Relaxed crystal structures

SrTiGeO5 (P21/c), relaxed in r2SCAN:
{"group": "P2_1/c", "cell": {"a": 6.801, "b": 9.08, "c": 7.228, "beta": 113.48}, "sites": [["Sr", "4e", 0.2529, 0.0792, 0.2453], ["Ti", "4e", 0.2491, 0.7476, 0.988], ["Ge", "4e", 0.2489, 0.0635, 0.7482], ["O", "4e", 0.0546, 0.1842, 0.5843], ["O", "4e", 0.1499, 0.5457, 0.393], ["O", "4e", 0.2516, 0.6911, 0.7504], ["O", "4e", 0.3461, 0.5439, 0.1008], ["O", "4e", 0.4438, 0.1819, 0.9162]]}

KGeO(AsO4) (Cmce), relaxed in r2SCAN:
{"group": "Cmce", "cell": {"a": 5.416, "b": 9.635, "c": 14.929}, "sites": [["K", "8f", 0, 0.1633, 0.0637], ["As", "8f", 0, -0.0051, 0.3564], ["Ge", "8f", 0, 0.1782, 0.8128], ["O", "8e", 0.25, 0.2486, 0.25], ["O", "8f", 0, -0.0053, 0.2441], ["O", "8f", 0, 0.1625, 0.3952], ["O", "16g", 0.2456, 0.0873, 0.8992]]}
